Relaxed crystal structures

TlTaSI4 (C2), relaxed in r2SCAN+rVV10:
{"group": "C2", "cell": {"a": 13.829, "b": 4.768, "c": 7.905, "beta": 107.18}, "sites": [["Tl", "2a", 0, 0, 0], ["Ta", "2b", 0, 0.5651, 0.5], ["S", "2b", 0, 0.0222, 0.5], ["I", "4c", 0.1455, 0.494, 0.3259], ["I", "4c", 0.1492, 0.4935, 0.8217]]}

TlI (Fm-3m), relaxed in r2SCAN+rVV10:
{"group": "Fm-3m", "cell": {"a": 6.953}, "sites": [["Tl", "4a", 0, 0, 0], ["I", "4b", 0.5, 0.5, 0.5]]}

Tl4TaS4I (P63), relaxed in r2SCAN+rVV10:
{"group": "P6_3", "cell": {"a": 9.096, "c": 8.96}, "sites": [["Ta", "2b", "1/3", "2/3", 0.25], ["S", "2b", "1/3", "2/3", 0.5016], ["S", "6c", 0.5476, 0.919, 0.1643], ["Tl", "2b", "1/3", "2/3", 0.839], ["Tl", "6c", 0.2775, 0.2954, 0.52], ["I", "2a", 0, 0, 0.271]]}

TlI (F-43m), relaxed in r2SCAN+rVV10:
{"group": "F-43m", "cell": {"a": 7.792}, "sites": [["Tl", "4a", 0, 0, 0], ["I", "4c", 0.25, 0.25, 0.25]]}
